Relaxed structures: Cmcm HfTe5(010) on P-1 Bi4O7(100)

2 cells of HfTe5(010) on 2 of Bi4O7(100), with [100] along [001]; the film is strained by −1.8% and −3.9% in the plane and +1.6% along its normal. The learned potential PET-MAD placed the film on the substrate, for up to three pairs of terminations. DFT then relaxed up to 6 Å on each side of the interface, with the rest of the substrate held and the rest of the film rigid, and the same atoms of each slab alone.

The interface (64 Bi, 8 Hf, 112 O and 40 Te atoms), relaxed in r2SCAN+rVV10:
224
Lattice="2.333 7.4442 0 -11.5576 7.4442 0 0 0 56" pbc="T T F"
O -2.499 5.187 7.608
O -7.112 12.631 7.608
Bi -0.416 4.718 7.876
Bi -5.028 12.162 7.876
O -5.165 3.958 8.406
O -9.778 11.402 8.406
O -0.592 2.518 8.81
O -5.204 9.963 8.81
O -6.446 6.471 8.874
O 0.499 6.471 8.874
Bi -3.735 5.266 9.227
Bi -8.348 12.71 9.227
Bi -9.767 9.427 9.263
Bi -2.822 9.427 9.263
O -1.182 4.8 10.075
O -5.794 12.244 10.075
O -3.394 3.157 10.154
O -8.006 10.601 10.154
O -8.834 7.712 10.545
O -1.889 7.712 10.545
Bi -1.347 2.765 10.704
Bi -5.959 10.209 10.704
Bi -7.151 6.561 10.811
Bi -0.206 6.561 10.811
O -10.741 10.004 11.171
O -3.795 10.004 11.171
O -5.954 8.222 11.415
O 0.991 8.222 11.415
O -5.39 5.563 11.56
O 1.555 5.563 11.56
Bi -4.777 3.75 12.541
Bi -9.389 11.195 12.541
O -1.764 3.272 12.643
Bi -10.713 7.424 12.574
Bi -3.768 7.424 12.574
O -6.376 10.717 12.643
O -7.985 6.373 12.758
O -1.04 6.373 12.758
O -3.512 5.594 13.908
Bi -7.266 8.405 13.934
Bi -0.321 8.405 13.934
O -9.652 8.908 13.911
O -2.706 8.908 13.911
O -8.124 13.038 13.908
Bi -1.42 4.805 14.228
Bi -6.032 12.249 14.228
O -5.98 4.302 14.251
O 0.965 4.302 14.251
O -5.174 7.616 14.254
O 1.771 7.616 14.254
O -2.178 2.505 15.459
O -7.579 6.843 15.489
O -0.634 6.843 15.489
O -6.79 9.95 15.459
Bi -4.889 5.771 15.582
Bi -10.873 9.532 15.63
Bi -3.928 9.532 15.63
Bi -9.501 13.216 15.582
O -2.607 5.052 16.624
O -7.219 12.496 16.624
O -4.789 3.286 16.724
O -10.32 7.712 16.669
O -3.374 7.712 16.669
O -9.401 10.73 16.724
Bi -2.785 3.051 17.355
Bi -8.564 6.773 17.355
Bi -1.619 6.773 17.355
Bi -7.398 10.495 17.355
O -0.782 2.815 17.985
O -6.809 5.833 18.04
O 0.137 5.833 18.04
O -5.394 10.26 17.985
O -7.576 8.494 18.085
O -0.631 8.494 18.085
Bi 0.69 4.013 19.079
Bi -5.294 7.774 19.127
Bi 1.651 7.774 19.127
Bi -3.922 11.458 19.079
O -3.393 3.596 19.249
O -9.549 6.703 19.22
O -2.604 6.703 19.22
O -8.005 11.04 19.249
O 0.409 1.799 20.458
O -5.008 5.929 20.455
Bi -8.763 8.741 20.481
Bi -1.818 8.741 20.481
O -4.203 9.243 20.458
O -9.621 13.374 20.455
O -0.532 4.638 20.798
Bi -2.917 5.141 20.775
O -6.671 7.952 20.801
O 0.274 7.952 20.801
O -5.144 12.082 20.798
Bi -7.529 12.585 20.775
O -3.675 2.841 22.006
O -9.076 7.179 22.036
O -2.13 7.179 22.036
O -8.287 10.285 22.006
Bi -6.385 6.107 22.129
Bi 0.56 6.107 22.129
Bi -0.812 2.424 22.177
Bi -5.424 9.868 22.177
O -0.259 0.604 23.215
O -4.104 5.387 23.171
O -4.871 8.048 23.215
O -8.716 12.832 23.171
O 0.66 3.622 23.271
O -3.953 11.066 23.271
Bi -4.282 3.386 23.901
Bi -10.061 7.109 23.901
Bi -3.116 7.109 23.901
Bi -8.894 10.831 23.901
O -2.279 3.151 24.532
O -6.891 10.595 24.532
O -8.305 6.169 24.587
O -1.36 6.169 24.587
O -9.073 8.83 24.632
O -2.128 8.83 24.632
Bi -0.807 4.349 25.626
Bi -5.419 11.793 25.626
Bi -6.791 8.11 25.674
Bi 0.154 8.11 25.674
O -4.89 3.932 25.797
O -4.101 7.038 25.767
O -9.502 11.376 25.797
O -8.713 14.483 25.767
O -1.087 2.135 27.005
O -6.505 6.265 27.002
O 0.44 6.265 27.002
Bi -10.26 9.077 27.028
Bi -3.314 9.077 27.028
O -5.7 9.579 27.005
O -2.028 4.974 27.345
Bi -4.413 5.476 27.322
O -8.168 8.288 27.348
O -1.223 8.288 27.348
O -6.641 12.418 27.345
Bi -9.026 12.92 27.322
O -10.677 7.522 28.511
Bi -0.968 6.456 28.647
O -3.627 7.522 28.57
O -2.796 10.525 28.587
O -9.934 10.599 28.587
Bi -2.348 2.646 28.749
Bi -7.921 6.453 28.661
Bi -6.953 10.258 28.7
O -5.854 5.825 29.553
O 0.592 8.253 29.738
O 1.186 5.633 29.84
O -6.382 8.499 29.861
O -0.885 3.829 30.108
O -5.574 11.328 30.095
Bi -4.606 7.283 30.402
Bi -9.181 14.726 30.443
Bi -10.276 11.09 30.532
Bi -5.598 3.799 30.557
O -3.286 5.741 30.753
O -7.559 13.568 30.8
O -8.25 10.626 30.947
O -3.317 2.947 31.154
O -10.533 9.052 31.181
O -3.521 8.856 31.286
Bi -7.609 8.298 31.832
Bi -1.923 4.393 31.926
Bi -6.588 11.755 32.004
O -5.686 7.274 32.2
Bi -0.877 8.597 32.309
O 1.633 7.463 32.403
O 0.584 3.898 32.456
O -4.448 11.217 32.728
O -6.738 9.769 32.98
Bi 0.266 1.758 33.241
O -1.735 2.451 33.19
Bi -4.257 9.21 33.321
O -8.947 7.769 33.823
O -2.16 9.262 33.794
Te -8.717 8.42 35.584
Te -7.443 12.261 35.631
Te -4.767 11.536 35.817
Te -6.061 7.808 35.929
Te -1.701 4.518 37.008
Te -0.539 8.25 36.996
Hf -7.982 6.273 37.461
Hf -6.709 10.16 37.46
Te 0.076 1.957 37.588
Te 1.278 5.704 37.603
Te -4.563 3.257 37.804
Te -3.402 6.974 37.796
Te -9.226 10.66 38.808
Te -10.409 6.941 38.888
Te -5.621 5.73 39.094
Te -4.436 9.462 39.095
Hf -2.17 2.615 39.299
Hf -1.004 6.34 39.293
Te -7.493 8.263 39.652
Te -6.306 11.971 39.739
Te -0.255 4.077 40.994
Te -2.899 4.873 40.98
Te 0.911 7.799 40.994
Te -1.732 8.595 40.98
Te -6.611 5.934 43.155
Te -9.257 6.725 43.161
Te -5.445 9.656 43.155
Te -8.091 10.447 43.161
Te -2.16 2.616 44.473
Te -0.994 6.338 44.473
Hf -7.349 8.192 44.857
Hf -6.183 11.914 44.857
Te 0.787 3.8 45.138
Te -3.914 5.157 45.138
Te 1.954 7.523 45.138
Te -2.747 8.879 45.138
Te -4.974 7.53 46.408
Te -9.712 8.868 46.417
Te -3.807 11.252 46.408
Te -8.546 12.59 46.417
Hf -1.566 4.476 46.73
Hf -0.4 8.198 46.73
Te -7.941 6.329 47.116
Te -6.774 10.051 47.116
Te -0.835 2.211 48.435
Te -3.477 3.023 48.423
Te 0.332 5.933 48.435
Te -2.311 6.745 48.423

The slab of P-1 Bi4O7(100) alone (64 Bi and 112 O atoms), relaxed in r2SCAN+rVV10:
176
Lattice="2.333 7.4442 0 -11.5576 7.4442 0 0 0 40.32" pbc="T T F"
O -2.499 5.187 7.14
O -7.112 12.631 7.14
Bi -0.416 4.718 7.408
Bi -5.028 12.162 7.408
O -5.165 3.958 7.938
O -9.778 11.402 7.938
O -0.592 2.518 8.341
O -5.204 9.963 8.341
O -6.446 6.471 8.405
O 0.499 6.471 8.405
Bi -3.735 5.266 8.759
Bi -9.767 9.427 8.795
Bi -2.822 9.427 8.795
Bi -8.348 12.71 8.759
O -1.182 4.8 9.606
O -5.794 12.244 9.606
O -3.394 3.157 9.685
O -8.006 10.601 9.685
O -8.834 7.712 10.077
O -1.889 7.712 10.077
Bi -1.347 2.765 10.236
Bi -5.959 10.209 10.236
Bi -7.151 6.561 10.342
Bi -0.206 6.561 10.342
O -10.741 10.004 10.703
O -3.795 10.004 10.703
O -5.954 8.222 10.946
O 0.991 8.222 10.946
O -5.39 5.563 11.091
O 1.555 5.563 11.091
Bi -4.777 3.75 12.072
Bi -10.713 7.424 12.105
Bi -3.768 7.424 12.105
Bi -9.389 11.195 12.072
O -1.764 3.272 12.175
O -6.376 10.717 12.175
O -7.985 6.373 12.29
O -1.04 6.373 12.29
O -3.512 5.594 13.439
O -9.652 8.908 13.443
O -2.706 8.908 13.443
O -8.124 13.038 13.439
Bi -7.266 8.405 13.465
Bi -0.321 8.405 13.465
O -5.98 4.302 13.782
O 0.965 4.302 13.782
Bi -1.42 4.805 13.76
O -5.174 7.616 13.786
O 1.771 7.616 13.786
Bi -6.032 12.249 13.76
O -2.178 2.505 14.991
O -7.579 6.843 15.021
O -0.634 6.843 15.021
O -6.79 9.95 14.991
Bi -4.889 5.771 15.113
Bi -9.501 13.216 15.113
Bi -10.873 9.532 15.161
Bi -3.928 9.532 15.161
O -2.607 5.052 16.156
O -10.32 7.712 16.2
O -3.374 7.712 16.2
O -7.219 12.496 16.156
O -4.789 3.286 16.255
O -9.401 10.73 16.255
Bi -2.785 3.051 16.886
Bi -8.564 6.773 16.886
Bi -1.619 6.773 16.886
Bi -7.398 10.495 16.886
O -0.782 2.815 17.517
O -5.394 10.26 17.517
O -6.809 5.833 17.572
O 0.137 5.833 17.572
O -7.576 8.494 17.616
O -0.631 8.494 17.616
Bi 0.69 4.013 18.611
Bi -3.922 11.458 18.611
Bi -5.294 7.774 18.659
Bi 1.651 7.774 18.659
O -3.393 3.596 18.781
O -9.549 6.703 18.752
O -2.604 6.703 18.752
O -8.005 11.04 18.781
O 0.409 1.799 19.99
O -5.008 5.929 19.986
Bi -8.763 8.741 20.012
Bi -1.818 8.741 20.012
O -4.203 9.243 19.99
O -9.621 13.374 19.986
O -0.532 4.638 20.329
Bi -2.917 5.141 20.307
O -6.671 7.952 20.333
O 0.274 7.952 20.333
O -5.144 12.082 20.329
Bi -7.529 12.585 20.307
O -3.675 2.841 21.538
O -8.287 10.285 21.538
O -9.076 7.179 21.568
O -2.13 7.179 21.568
Bi -0.812 2.424 21.708
Bi -6.385 6.107 21.66
Bi 0.56 6.107 21.66
Bi -5.424 9.868 21.708
O -0.259 0.604 22.747
O -4.104 5.387 22.703
O -4.871 8.048 22.747
O -8.716 12.832 22.703
O 0.66 3.622 22.802
O -3.953 11.066 22.802
Bi -4.282 3.386 23.433
Bi -10.061 7.109 23.433
Bi -3.116 7.109 23.433
Bi -8.894 10.831 23.433
O -2.279 3.151 24.064
O -8.305 6.169 24.119
O -1.36 6.169 24.119
O -6.891 10.595 24.064
O -9.073 8.83 24.163
O -2.128 8.83 24.163
Bi -0.807 4.349 25.158
Bi -6.791 8.11 25.206
Bi 0.154 8.11 25.206
Bi -5.419 11.793 25.158
O -4.89 3.932 25.328
O -4.101 7.038 25.298
O -9.502 11.376 25.328
O -8.713 14.483 25.298
O -1.087 2.135 26.537
O -6.505 6.265 26.533
O 0.44 6.265 26.533
O -5.7 9.579 26.537
Bi -10.26 9.077 26.559
Bi -3.314 9.077 26.559
O -2.028 4.974 26.876
Bi -4.413 5.476 26.854
O -8.168 8.288 26.88
O -1.223 8.288 26.88
O -6.641 12.418 26.876
Bi -9.026 12.92 26.854
O -10.611 7.51 28.034
O -3.666 7.51 28.034
O -9.923 10.601 28.138
O -2.978 10.601 28.138
Bi -2.308 2.68 28.24
Bi -7.923 6.456 28.217
Bi -0.978 6.456 28.217
Bi -6.92 10.125 28.24
O -6.279 8.315 29.198
O 0.666 8.314 29.198
O -5.744 5.653 29.355
O 1.202 5.653 29.355
O -0.95 3.877 29.603
O -5.562 11.321 29.603
Bi -4.535 7.303 29.972
Bi -9.147 14.748 29.972
Bi -10.339 11.111 30.074
Bi -3.394 11.111 30.074
O -2.877 6.117 30.213
O -7.49 13.562 30.213
O -3.684 3.27 30.627
O -8.296 10.714 30.627
O -10.512 9.075 30.682
O -3.567 9.074 30.682
Bi -1.917 4.444 31.5
Bi -7.952 8.613 31.544
Bi -1.007 8.613 31.543
Bi -6.529 11.889 31.5
O -5.224 7.397 31.905
O 1.721 7.397 31.905
O 0.472 3.924 31.96
O -4.14 11.369 31.96
O -1.879 2.458 32.317
O -6.491 9.903 32.317
Bi 0.289 1.722 32.892
Bi -4.323 9.166 32.891
O -9.171 8.774 33.158
O -2.226 8.774 33.158

The strained slab of Cmcm HfTe5(010) alone (8 Hf and 40 Te atoms), relaxed in r2SCAN+rVV10:
48
Lattice="2.333 7.4442 0 -11.5576 7.4442 0 0 0 25.92" pbc="T T F"
Te -6.097 7.879 6.576
Te -8.738 8.684 6.579
Te -4.931 11.601 6.576
Te -7.571 12.406 6.579
Te -1.629 4.552 7.922
Te -0.463 8.274 7.922
Hf -8 6.42 8.264
Hf -6.833 10.142 8.264
Te 0.144 2.069 8.613
Te -4.579 3.325 8.605
Te 1.31 5.791 8.613
Te -3.413 7.048 8.605
Te -5.637 5.79 9.85
Te -4.471 9.512 9.85
Te -10.357 7.051 9.858
Te -9.19 10.773 9.858
Hf -2.221 2.691 10.189
Hf -1.054 6.414 10.189
Te -7.408 8.276 10.531
Te -6.242 11.998 10.531
Te -0.32 4.155 11.88
Te -2.964 4.951 11.867
Te 0.846 7.877 11.88
Te -1.798 8.673 11.867
Te -6.676 6.012 14.042
Te -9.322 6.803 14.048
Te -5.51 9.734 14.042
Te -8.156 10.525 14.048
Te -2.226 2.694 15.359
Te -1.059 6.416 15.359
Hf -7.414 8.27 15.743
Hf -6.248 11.992 15.743
Te 0.722 3.879 16.025
Te -3.979 5.235 16.025
Te 1.889 7.601 16.025
Te -2.813 8.957 16.025
Te -5.039 7.609 17.294
Te -9.778 8.947 17.304
Te -3.872 11.331 17.294
Te -8.611 12.669 17.304
Hf -1.632 4.554 17.616
Hf -0.465 8.277 17.616
Te -8.006 6.408 18.002
Te -6.84 10.13 18.002
Te -0.9 2.289 19.321
Te -3.543 3.102 19.309
Te 0.267 6.011 19.321
Te -2.376 6.824 19.309

The interface (64 Bi, 8 Hf, 112 O and 40 Te atoms), relaxed in r2SCAN+rVV10:
224
Lattice="2.333 7.4442 0 -11.5576 7.4442 0 0 0 56" pbc="T T F"
Bi -5.967 8.101 7.517
Bi 0.978 8.101 7.517
O -7.961 8.717 7.579
O -1.016 8.717 7.579
O -10.647 7.304 8.062
O -3.702 7.304 8.062
O -6.263 6.466 8.835
O 0.683 6.466 8.835
O -0.717 2.081 8.909
Bi -9.466 9.056 8.925
Bi -2.521 9.056 8.925
O -5.33 9.525 8.909
Bi -3.472 5.676 9.324
Bi -8.084 13.12 9.324
O -1.326 4.705 10.14
O -5.939 12.149 10.14
O -9.068 7.231 10.178
O -2.123 7.231 10.178
O -3.446 2.692 10.389
O -8.059 10.136 10.389
Bi -7.086 6.345 10.718
Bi -0.14 6.345 10.718
Bi -1.402 2.667 10.778
Bi -6.015 10.112 10.778
O -5.133 5.465 11.153
O -9.745 12.909 11.153
O 0.584 2.471 11.481
O -6.121 8.066 11.482
O 0.824 8.066 11.482
O -4.028 9.915 11.481
Bi -4.765 3.627 12.441
Bi -9.377 11.072 12.441
O -7.904 6.299 12.637
O -0.959 6.299 12.637
Bi -10.769 7.5 12.568
Bi -3.824 7.5 12.568
O -1.949 3.196 12.731
O -6.562 10.641 12.731
O -3.512 5.594 13.868
Bi -7.266 8.405 13.894
Bi -0.321 8.405 13.894
O -9.652 8.908 13.872
O -2.706 8.908 13.872
O -8.124 13.038 13.868
O -5.98 4.302 14.211
O 0.965 4.302 14.211
Bi -1.42 4.805 14.189
O -5.174 7.616 14.214
O 1.771 7.616 14.214
Bi -6.032 12.249 14.189
O -2.178 2.505 15.42
O -7.579 6.843 15.449
O -0.634 6.843 15.449
O -6.79 9.95 15.42
Bi -4.889 5.771 15.542
Bi -9.501 13.216 15.542
Bi -10.873 9.532 15.59
Bi -3.928 9.532 15.59
O -2.607 5.052 16.584
O -10.32 7.712 16.629
O -3.374 7.712 16.629
O -7.219 12.496 16.584
O -4.789 3.286 16.684
O -9.401 10.73 16.684
Bi -2.785 3.051 17.315
Bi -8.564 6.773 17.315
Bi -1.619 6.773 17.315
Bi -7.398 10.495 17.315
O -0.782 2.815 17.946
O -5.394 10.26 17.946
O -6.809 5.833 18.001
O 0.137 5.833 18.001
O -7.576 8.494 18.045
O -0.631 8.494 18.045
Bi 0.69 4.013 19.04
Bi -3.922 11.458 19.04
Bi -5.294 7.774 19.087
Bi 1.651 7.774 19.087
O -3.393 3.596 19.21
O -9.549 6.703 19.18
O -2.604 6.703 19.18
O -8.005 11.04 19.21
O 0.409 1.799 20.419
O -5.008 5.929 20.415
Bi -8.763 8.741 20.441
Bi -1.818 8.741 20.441
O -4.203 9.243 20.419
O -9.621 13.374 20.415
Bi -2.917 5.141 20.736
Bi -7.529 12.585 20.736
O -0.532 4.638 20.758
O -6.671 7.952 20.761
O 0.274 7.952 20.761
O -5.144 12.082 20.758
O -3.675 2.841 21.967
O -9.076 7.179 21.996
O -2.13 7.179 21.996
O -8.287 10.285 21.967
Bi -0.812 2.424 22.137
Bi -6.385 6.107 22.089
Bi 0.56 6.107 22.089
Bi -5.424 9.868 22.137
O -4.104 5.387 23.131
O -8.716 12.832 23.131
O -0.259 0.604 23.176
O 0.66 3.622 23.231
O -4.871 8.048 23.176
O -3.953 11.066 23.231
Bi -4.282 3.386 23.862
Bi -10.061 7.109 23.862
Bi -3.116 7.109 23.862
Bi -8.894 10.831 23.862
O -2.279 3.151 24.492
O -8.305 6.169 24.548
O -1.36 6.169 24.548
O -6.891 10.595 24.492
O -9.073 8.83 24.592
O -2.128 8.83 24.592
Bi -0.807 4.349 25.586
Bi -6.791 8.11 25.634
Bi 0.154 8.11 25.634
Bi -5.419 11.793 25.586
O -4.101 7.038 25.727
O -8.713 14.483 25.727
O -4.89 3.932 25.757
O -9.502 11.376 25.757
O -1.087 2.135 26.965
O -6.505 6.265 26.962
O 0.44 6.265 26.962
Bi -10.26 9.077 26.988
Bi -3.314 9.077 26.988
O -5.7 9.579 26.965
O -2.028 4.974 27.305
Bi -4.413 5.476 27.282
O -8.168 8.288 27.308
O -1.223 8.288 27.308
O -6.641 12.418 27.305
Bi -9.026 12.92 27.282
O -3.42 7.42 28.459
O -9.815 10.685 28.476
Bi -7.872 6.397 28.633
Bi -1.113 6.519 28.574
O -10.735 7.619 28.552
O -2.453 10.453 28.551
Bi -2.372 2.849 28.76
Bi -6.913 10.079 28.764
O -6.007 5.448 29.496
O 1.451 5.797 29.755
O -5.025 10.033 29.962
O -0.779 4 30.071
O -7.228 8.275 30.074
O 0.395 8.452 30.119
Bi -0.019 0.115 30.424
Bi -5.49 3.688 30.435
Bi -10.278 11.246 30.401
O -3.456 4.153 30.616
Bi -4.373 7.867 30.571
O -8.266 11.075 30.883
O -9.691 6.721 31.104
O -2.014 6.654 31.107
O -10.454 9.221 31.057
O -2.789 9.19 31.231
Bi -8.404 8.42 31.83
Bi -1.79 4.762 32.068
Bi -0.871 8.14 32.12
Bi -6.748 12.301 32.083
O -6.178 4.353 32.287
O 0.674 4.352 32.347
O 1.53 7.368 32.349
O -5.027 7.496 32.67
O -7.87 6.591 32.967
O -0.82 6.403 33.443
Bi -5.942 5.961 33.603
O -8.095 12.478 33.597
Bi 1.447 5.738 33.709
O -3.574 4.86 33.931
Te -2.112 9.044 35.736
Te -3.314 5.249 35.751
Te 0.54 8.278 35.888
Te -0.67 4.504 36.039
Te -7.839 8.653 37.12
Te -6.676 12.381 37.112
Hf -1.372 6.868 37.526
Hf -2.616 3.011 37.569
Te -4.897 9.862 37.746
Te -6.084 6.122 37.763
Te -10.741 7.415 37.875
Te -9.572 11.127 37.882
Te -5.022 3.674 39.031
Te -3.831 7.403 38.972
Te 0.931 6.16 39.145
Te -0.246 2.426 39.169
Hf -8.366 6.771 39.412
Hf -7.196 10.495 39.408
Te -2.077 4.964 39.752
Te -0.882 8.659 39.818
Te -6.456 8.235 41.106
Te -9.1 9.031 41.092
Te -5.29 11.957 41.106
Te -7.933 12.753 41.092
Te -1.255 2.647 43.267
Te -3.9 3.438 43.273
Te -0.088 6.37 43.267
Te -2.734 7.16 43.273
Te -8.361 6.774 44.585
Te -7.195 10.496 44.585
Hf -1.992 4.905 44.969
Hf -0.826 8.627 44.969
Te -5.414 7.958 45.25
Te -10.115 9.314 45.25
Te -4.247 11.68 45.25
Te -8.948 13.036 45.25
Te -0.783 0.521 46.52
Te 0.383 4.244 46.52
Te -4.356 5.582 46.53
Te -3.189 9.304 46.53
Hf -7.767 8.634 46.842
Hf -6.601 12.356 46.842
Te -2.584 3.043 47.228
Te -1.418 6.765 47.228
Te -7.036 6.368 48.547
Te -9.678 7.181 48.535
Te -5.869 10.09 48.547
Te -8.512 10.903 48.535

The slab of P-1 Bi4O7(100) alone (64 Bi and 112 O atoms), relaxed in r2SCAN+rVV10:
176
Lattice="2.333 7.4442 0 -11.5576 7.4442 0 0 0 40.32" pbc="T T F"
Bi -5.967 8.101 7.087
Bi 0.978 8.101 7.087
O -7.961 8.717 7.148
O -1.016 8.717 7.148
O -10.647 7.304 7.631
O -3.702 7.304 7.631
O -6.263 6.466 8.405
O 0.683 6.466 8.405
O -0.717 2.081 8.479
Bi -9.466 9.056 8.495
Bi -2.521 9.056 8.495
O -5.33 9.525 8.479
Bi -3.472 5.676 8.894
Bi -8.084 13.12 8.894
O -1.326 4.705 9.71
O -9.068 7.231 9.748
O -2.123 7.231 9.748
O -5.939 12.149 9.71
O -3.446 2.692 9.959
O -8.059 10.136 9.959
Bi -1.402 2.667 10.348
Bi -7.086 6.345 10.288
Bi -0.14 6.345 10.288
Bi -6.015 10.112 10.348
O -5.133 5.465 10.722
O -9.745 12.909 10.722
O 0.584 2.471 11.051
O -6.121 8.066 11.051
O 0.824 8.066 11.051
O -4.028 9.915 11.051
Bi -4.765 3.627 12.011
Bi -9.377 11.072 12.011
Bi -10.769 7.5 12.138
Bi -3.824 7.5 12.138
O -7.904 6.299 12.207
O -0.959 6.299 12.207
O -1.949 3.196 12.3
O -6.562 10.641 12.3
O -3.512 5.594 13.438
O -9.652 8.908 13.441
O -2.706 8.908 13.441
O -8.124 13.038 13.438
Bi -7.266 8.405 13.464
Bi -0.321 8.405 13.464
O -5.98 4.302 13.781
O 0.965 4.302 13.781
Bi -1.42 4.805 13.758
O -5.174 7.616 13.784
O 1.771 7.616 13.784
Bi -6.032 12.249 13.758
O -2.178 2.505 14.989
O -7.579 6.843 15.019
O -0.634 6.843 15.019
O -6.79 9.95 14.989
Bi -4.889 5.771 15.112
Bi -9.501 13.216 15.112
Bi -10.873 9.532 15.16
Bi -3.928 9.532 15.16
O -2.607 5.052 16.154
O -10.32 7.712 16.199
O -3.374 7.712 16.199
O -7.219 12.496 16.154
O -4.789 3.286 16.254
O -9.401 10.73 16.254
Bi -2.785 3.051 16.884
Bi -8.564 6.773 16.884
Bi -1.619 6.773 16.884
Bi -7.398 10.495 16.884
O -0.782 2.815 17.515
O -5.394 10.26 17.515
O -6.809 5.833 17.57
O 0.137 5.833 17.57
O -7.576 8.494 17.615
O -0.631 8.494 17.615
Bi 0.69 4.013 18.609
Bi -3.922 11.458 18.609
O -9.549 6.703 18.75
O -2.604 6.703 18.75
Bi -5.294 7.774 18.657
Bi 1.651 7.774 18.657
O -3.393 3.596 18.78
O -8.005 11.04 18.78
O 0.409 1.799 19.988
O -5.008 5.929 19.985
Bi -8.763 8.741 20.011
Bi -1.818 8.741 20.011
O -4.203 9.243 19.988
O -9.621 13.374 19.985
O -0.532 4.638 20.328
Bi -2.917 5.141 20.305
O -6.671 7.952 20.331
O 0.274 7.952 20.331
O -5.144 12.082 20.328
Bi -7.529 12.585 20.305
O -3.675 2.841 21.536
O -8.287 10.285 21.536
O -9.076 7.179 21.566
O -2.13 7.179 21.566
Bi -0.812 2.424 21.707
Bi -6.385 6.107 21.659
Bi 0.56 6.107 21.659
Bi -5.424 9.868 21.707
O -0.259 0.604 22.746
O -4.104 5.387 22.701
O -4.871 8.048 22.746
O -8.716 12.832 22.701
O 0.66 3.622 22.801
O -3.953 11.066 22.801
Bi -4.282 3.386 23.431
Bi -10.061 7.109 23.431
Bi -3.116 7.109 23.431
Bi -8.894 10.831 23.431
O -2.279 3.151 24.062
O -8.305 6.169 24.117
O -1.36 6.169 24.117
O -6.891 10.595 24.062
O -9.073 8.83 24.162
O -2.128 8.83 24.162
Bi -0.807 4.349 25.156
Bi -6.791 8.11 25.204
Bi 0.154 8.11 25.204
Bi -5.419 11.793 25.156
O -4.89 3.932 25.326
O -4.101 7.038 25.297
O -9.502 11.376 25.326
O -8.713 14.483 25.297
O -1.087 2.135 26.535
O -6.505 6.265 26.532
O 0.44 6.265 26.532
O -5.7 9.579 26.535
Bi -10.26 9.077 26.558
Bi -3.314 9.077 26.558
O -2.028 4.974 26.875
Bi -4.413 5.476 26.852
O -8.168 8.288 26.878
O -1.223 8.288 26.878
O -6.641 12.418 26.875
Bi -9.026 12.92 26.852
O -9.751 10.685 28.02
O -2.788 10.671 28.034
O -10.725 7.595 28.121
O -3.788 7.599 28.115
Bi -7.86 6.39 28.173
Bi -0.906 6.375 28.177
Bi -2.316 2.814 28.308
Bi -6.937 10.268 28.298
O -0.724 3.98 29.273
O -5.574 5.816 29.286
O 1.374 5.824 29.294
O -5.335 11.41 29.28
O -6.553 8.42 29.549
O 0.396 8.423 29.622
Bi -5.678 3.772 29.972
Bi -11.51 7.538 30.04
Bi -4.608 7.551 30.019
Bi -10.284 11.211 29.969
O -8.234 11.2 30.319
O -3.635 3.731 30.351
O -2.629 6.675 30.543
O -9.52 6.648 30.555
O -10.346 9.184 30.593
O -3.451 9.189 30.624
Bi -8.13 8.16 31.431
Bi -1.249 8.225 31.38
O 0.626 4.334 31.844
Bi -2.204 4.843 31.774
Bi -6.814 12.233 31.78
O -6.307 4.341 31.859
O -5.549 7.437 31.858
O 1.629 7.418 31.933
O -0.95 6.576 32.576
O -7.971 6.54 32.696
O -3.699 5.322 33.081
O -8.318 12.559 33.121
Bi -5.723 5.805 33.225
Bi 1.266 5.776 33.213
